Relaxed structures from a DFT study of interstitial F in amorphous In-Ga oxide (In:Ga = 3:1)

They can include metastable forms and reference structures, such as a clean host or a free molecule. Learned potentials proposed many of the starting structures, and made any amorphous part.

A periodic cell (FGa18In54O108, charge -1), relaxed in r2SCAN:
181
Lattice="13.2832 0 0 0 13.2832 0 0 0 13.2832" pbc="T T T"
O 6.948 4.72 0.024
O 13.122 0.431 0.053
In 0.749 2.632 0.112
O 7.919 12.425 0.098
In 10.957 2.071 0.16
O 5.098 2.296 0.225
O 4.001 4.771 0.279
O 12.987 5.222 0.311
O 12.912 11.114 0.281
O 10.289 11.497 0.298
O 5.681 7.514 0.404
In 12.206 7.301 0.796
O 5.124 12.693 0.921
Ga 9.337 12.833 1.228
Ga 11.386 10.207 1.32
In 3.673 1.196 1.429
In 9.52 5.404 1.361
O 2.127 12.993 1.402
O 3.033 8.799 1.492
Ga 8.357 8.846 1.529
O 12.376 2.855 1.615
In 6.623 3.367 1.602
O 7.472 1.468 1.666
O 10.484 0.868 1.774
O 6.813 9.785 1.761
O 2.029 2.916 1.933
In 2.907 11.044 1.874
O 8.579 7.126 2.091
In 5.107 8.515 2.144
In 0.113 12.606 2.052
In 3.261 4.65 2.337
O 12.265 8.783 2.337
O 11.284 6.14 2.386
O 9.759 9.629 2.439
In 6.392 11.713 2.354
In 12.891 4.736 2.542
O 1.428 5.747 2.529
O 8.099 4.491 2.662
O 4.971 3.509 2.817
O 11.734 11.491 2.769
O 4.011 6.556 2.94
O 4.602 10.617 2.926
O 1.203 10.998 2.911
O 8.553 12.309 2.875
In 2.131 7.658 3.02
In 11.582 1.952 3.446
O 3.35 1.039 3.458
O 13.258 0.665 3.711
In 7.903 0.94 3.726
F 10.593 3.949 3.717
In 10.706 7.908 3.654
In 7.561 6.196 3.765
O 6.231 7.881 3.872
O 6.096 13.103 3.875
In 1.659 2.253 4.021
In 13.155 10.012 4.034
In 10.042 11.237 3.997
O 13.118 3.442 4.267
O 0.694 8.105 4.368
O 3.601 8.622 4.447
O 9.799 1.625 4.496
Ga 4.46 0.167 4.579
Ga 4.628 7.022 4.684
O 7.146 2.562 4.838
O 8.838 7.743 4.806
Ga 4.444 10.237 4.828
In 5.183 3.468 4.895
O 3.042 3.852 4.881
O 5.728 5.54 4.938
O 11.302 9.607 4.9
O 6.294 10.371 5
Ga 7.386 8.856 5.234
In 9.108 3.492 5.271
O 11.448 6.75 5.271
O 3.734 11.928 5.299
O 8.767 10.376 5.517
O 8.305 5.334 5.559
O 0.463 11.226 5.707
O 10.997 12.312 5.73
O 8.132 0.159 5.948
O 4.661 1.53 5.865
In 13.139 13.252 5.853
O 1.583 1.363 5.965
In 0.013 7.181 6.075
O 11.925 1.706 6.282
O 3.582 6.692 6.311
In 12.49 3.72 6.4
In 7.281 11.63 6.363
O 0.672 5.247 6.478
In 9.781 6.617 6.544
In 10.069 0.745 6.591
In 2.666 4.858 6.722
O 6.544 7.923 6.663
In 10.524 10.25 6.742
O 10.554 4.492 6.842
O 4.285 9.741 6.755
In 6.761 1.599 6.878
Ga 3.117 1.658 6.923
In 6.587 5.774 6.901
O 5.952 3.705 7.005
O 1.322 8.631 7.046
Ga 3.121 8.325 7.085
O 8.82 2.421 7.277
Ga 0.689 10.385 7.302
O 5.85 12.783 7.334
In 3.937 11.791 7.392
O 10.206 8.372 7.68
O 3.16 3.209 7.928
O 13.18 12.82 7.992
O 12.609 6.928 8.118
O 7.428 10.442 8.106
O 3.293 0.368 8.201
O 8.358 5.994 8.17
O 12.325 10.068 8.151
O 9.905 11.601 8.242
In 5.825 9.131 8.34
O 2.076 11.09 8.273
In 9.227 4.072 8.549
O 13.02 3.785 8.565
O 5.462 5.76 8.752
Ga 11.687 8.366 8.776
O 6.29 1.662 8.924
O 3.756 8.304 8.88
Ga 0.185 5.566 8.98
In 5.521 3.564 9.109
O 2.103 5.438 9.068
O 10.792 0.894 9.24
O 4.807 11.061 9.248
In 11.651 12.126 9.168
In 1.541 13.151 9.183
Ga 8.556 11.019 9.403
In 5.881 12.99 9.508
In 2.113 3.371 9.845
In 12.155 2.389 9.906
O 7.42 4.245 9.868
Ga 7.222 6.292 9.856
O 6.876 8.169 9.861
O 0.895 1.681 10.017
In 3.889 6.501 9.995
In 2.994 10.196 9.997
O 7.937 12.674 9.989
O 10.308 3.657 10.309
In 9.161 0.928 10.605
O 11.533 8.398 10.551
O 4.098 3.526 10.651
O 12.99 5.661 10.757
O 2.385 12.236 10.793
O 9.309 10.305 10.895
O 1.399 9.36 10.957
O 12.348 11.634 11.013
O 8.622 6.305 11.127
O 5.668 6.344 11.272
O 5.315 13.267 11.469
O 4.279 9.4 11.582
In 9.805 8.027 11.699
In 8.275 4.124 11.765
O 2.941 6.838 11.789
In 12.832 9.604 11.802
O 7.941 1.998 11.856
In 11.463 4.837 11.938
In 6.232 8.51 11.853
O 6.615 10.577 11.883
O 12.344 2.865 12
O 1.85 3.898 11.991
O 10.543 0.483 12.129
In 1.189 5.909 12.256
In 4.799 11.462 12.329
Ga 8.375 10.845 12.416
Ga 3.706 3.212 12.459
Ga 11.77 12.399 12.616
In 1.724 12.835 12.607
In 2.565 8.756 12.68
O 2.606 1.593 12.822
In 6.559 0.786 12.997
Ga 5.437 5.803 13.019
O 10.551 6.433 12.968
O 8.377 8.96 12.966
O 0.635 7.88 13.055
O 11.258 9.001 13.112
O 2.872 10.992 13.09
O 9.854 3.857 13.222

A periodic cell (FGa18In54O108, charge -1), relaxed in HSE06:
181
Lattice="13.2832 0 0 0 13.2832 0 0 0 13.2832" pbc="T T T"
O 13.14 0.417 0.07
In 0.75 2.619 0.111
O 7.957 12.437 0.065
In 10.95 2.091 0.177
O 5.079 2.271 0.238
O 4.002 4.763 0.267
O 13 5.226 0.307
O 12.935 11.11 0.281
O 10.32 11.493 0.327
O 5.676 7.506 0.395
In 12.222 7.301 0.795
O 5.156 12.684 0.92
Ga 9.36 12.828 1.221
Ga 11.405 10.203 1.328
In 3.675 1.155 1.42
In 9.55 5.414 1.378
O 2.139 12.959 1.416
O 3.035 8.779 1.486
Ga 8.376 8.85 1.548
O 12.377 2.862 1.608
In 6.612 3.381 1.598
O 7.452 1.493 1.666
O 10.464 0.895 1.783
O 6.824 9.771 1.798
O 2.014 2.931 1.937
In 2.892 11 1.875
O 8.625 7.137 2.115
In 5.115 8.499 2.141
In 0.124 12.596 2.07
In 3.267 4.653 2.311
O 12.262 8.771 2.342
O 11.315 6.13 2.385
In 6.386 11.694 2.367
In 12.921 4.731 2.524
O 1.446 5.745 2.535
O 9.773 9.634 2.456
O 8.079 4.532 2.623
O 4.985 3.567 2.826
O 11.747 11.487 2.777
O 4.008 6.557 2.947
O 4.594 10.6 2.917
O 1.201 10.981 2.916
O 8.558 12.317 2.866
In 2.143 7.651 3.031
O 3.365 1.06 3.442
In 11.577 1.962 3.434
O 13.242 0.671 3.703
In 7.888 0.946 3.705
F 10.56 3.948 3.724
In 10.712 7.914 3.658
In 7.568 6.204 3.765
O 6.233 7.867 3.87
O 6.092 13.103 3.854
In 1.656 2.259 4.008
In 13.156 10.007 4.045
In 10.045 11.234 3.992
O 13.103 3.442 4.254
O 0.704 8.106 4.365
O 9.783 1.64 4.476
O 3.613 8.619 4.457
Ga 4.461 0.174 4.569
Ga 4.628 7.016 4.688
O 7.144 2.562 4.831
O 8.839 7.749 4.813
Ga 4.454 10.236 4.829
In 5.184 3.477 4.898
O 3.046 3.826 4.903
O 11.303 9.619 4.899
O 5.727 5.544 4.96
O 6.302 10.367 5.006
Ga 7.386 8.852 5.242
In 9.087 3.497 5.279
O 11.448 6.781 5.282
O 3.758 11.93 5.297
O 8.772 10.388 5.524
O 8.299 5.342 5.551
O 0.446 11.242 5.709
O 10.982 12.32 5.718
O 8.108 0.164 5.942
O 1.585 1.352 5.93
O 4.665 1.531 5.855
In 13.136 13.264 5.853
In 0.018 7.183 6.074
O 11.916 1.708 6.277
O 3.56 6.688 6.308
In 12.466 3.728 6.388
In 7.281 11.629 6.365
In 10.051 0.76 6.502
O 0.659 5.244 6.45
In 9.776 6.62 6.534
In 2.644 4.856 6.704
O 6.541 7.922 6.669
In 10.528 10.246 6.74
O 10.536 4.5 6.824
O 4.287 9.749 6.758
In 6.756 1.603 6.875
Ga 3.109 1.671 6.897
In 6.588 5.772 6.907
O 5.966 3.702 7.011
O 1.326 8.648 7.017
Ga 3.12 8.331 7.073
O 8.83 2.423 7.268
Ga 0.691 10.394 7.298
O 5.853 12.772 7.34
In 3.937 11.798 7.391
O 10.224 8.363 7.667
O 3.132 3.215 7.904
O 13.184 12.828 7.998
O 12.649 6.948 8.128
O 12.331 10.066 8.138
O 7.42 10.45 8.111
O 3.266 0.369 8.163
O 8.356 5.984 8.165
In 5.818 9.14 8.331
O 2.079 11.094 8.271
O 9.932 11.574 8.259
O 12.951 3.809 8.538
In 9.237 4.073 8.547
O 5.459 5.744 8.757
Ga 11.695 8.371 8.772
O 6.263 1.656 8.904
O 3.751 8.309 8.867
Ga 0.174 5.557 8.985
In 5.546 3.564 9.119
O 2.091 5.419 9.08
In 11.66 12.149 9.17
In 1.542 13.18 9.177
O 10.821 0.893 9.348
O 4.793 11.076 9.252
Ga 8.566 11.017 9.397
In 5.897 12.989 9.507
In 2.15 3.374 9.845
In 12.158 2.421 9.914
O 7.435 4.247 9.873
Ga 7.225 6.296 9.857
O 6.835 8.164 9.854
O 0.9 1.726 9.968
In 3.885 6.518 9.973
In 2.979 10.22 10.001
O 7.949 12.673 9.978
O 10.32 3.706 10.306
O 11.515 8.411 10.545
In 9.178 0.879 10.669
O 4.113 3.474 10.651
O 12.99 5.644 10.762
O 2.331 12.251 10.796
O 9.265 10.29 10.901
O 1.395 9.392 10.979
O 12.3 11.624 11.022
O 8.607 6.325 11.139
O 5.648 6.349 11.264
O 5.351 13.239 11.472
O 4.255 9.403 11.57
In 9.811 8.024 11.717
In 8.282 4.122 11.764
O 2.922 6.836 11.755
In 6.188 8.495 11.836
In 12.821 9.61 11.794
O 7.948 1.994 11.854
In 11.47 4.838 11.948
O 12.338 2.862 12.011
O 1.858 3.882 11.995
O 6.589 10.534 11.956
O 10.534 0.477 12.207
In 1.192 5.895 12.243
In 4.805 11.461 12.346
Ga 8.355 10.824 12.424
Ga 3.704 3.191 12.463
Ga 11.78 12.394 12.638
In 1.717 12.811 12.63
In 2.557 8.743 12.669
O 2.592 1.575 12.841
In 6.569 0.786 13.008
Ga 5.434 5.795 13.003
O 10.566 6.432 12.972
O 0.645 7.858 13.048
O 8.41 8.965 12.994
O 11.284 8.996 13.116
O 2.894 10.993 13.096
O 9.854 3.873 13.225
O 6.917 4.685 13.272
